Relaxed surfaces of Ni3InGa2 (P6/mmm)

Miller indices refer to the conventional cell with roughly a = 5.2 Å, c = 3.9 Å. A slab's termination, or an adsorbate's site, needn't be the most stable one. Unless it was free, the lattice is the bulk crystal's, which may come from another functional.

A (0001) slab (4 Ga, 2 In and 6 Ni atoms), relaxed in RPBE with the first 6 atoms held:
12
Lattice="5.2339 0 0 -2.617 4.5327 0 0 0 20.3361" pbc="T T F"
Ga 2.617 1.511 5.885
Ga 0 3.022 5.885
In 0 0 7.919
Ni 2.617 0 7.919
Ni -1.308 2.266 7.919
Ni 1.308 2.266 7.919
Ga 2.617 1.511 9.92
Ga 0 3.022 9.92
Ni 2.617 0 11.82
Ni -1.308 2.266 11.82
Ni 1.308 2.266 11.82
In 0 0 12.262

A (0001) slab (4 Ga, 2 In and 6 Ni atoms), relaxed in RPBE with the first 6 atoms held:
12
Lattice="5.2339 0 0 -2.617 4.5327 0 0 0 20.3361" pbc="T T F"
In 0 0 5.58
Ni 2.617 0 6.019
Ni -1.308 2.266 6.019
Ni 1.308 2.266 6.019
Ga 2.617 1.511 7.919
Ga 0 3.022 7.919
Ni 2.617 0 9.913
Ni -1.308 2.266 9.913
Ni 1.308 2.266 9.913
In 0 0 10.019
Ga 2.617 1.511 11.952
Ga 0 3.022 11.952

A (0001) slab with H added as an adsorbate (4 Ga, 1 H, 2 In and 6 Ni atoms), relaxed in RPBE with the first 6 atoms held:
13
Lattice="5.2339 0 0 -2.617 4.5327 0 0 0 20.3361" pbc="T T F"
Ga 2.617 1.511 5.885
Ga 0 3.022 5.885
In 0 0 7.919
Ni 2.617 0 7.919
Ni -1.308 2.266 7.919
Ni 1.308 2.266 7.919
Ga 2.617 1.511 9.896
Ga 0 3.022 9.923
Ni -1.308 2.267 11.852
Ni 1.308 2.267 11.852
Ni 0 4.532 11.852
In 0 0 12.192
H 2.617 1.511 12.662

A (0001) slab with H added as an adsorbate (4 Ga, 1 H, 2 In and 6 Ni atoms), relaxed in RPBE with the first 6 atoms held:
13
Lattice="5.2339 0 0 -2.617 4.5327 0 0 0 20.3361" pbc="T T F"
In 0 0 5.58
Ni 2.617 0 6.019
Ni -1.308 2.266 6.019
Ni 1.308 2.266 6.019
Ga 2.617 1.511 7.919
Ga 0 3.022 7.919
Ni -1.285 2.28 9.921
Ni 1.285 2.28 9.921
Ni 0 4.506 9.92
In 0 0.001 9.995
Ga 2.617 1.51 11.812
Ga 0 3.023 11.921
H 0 3.031 13.497
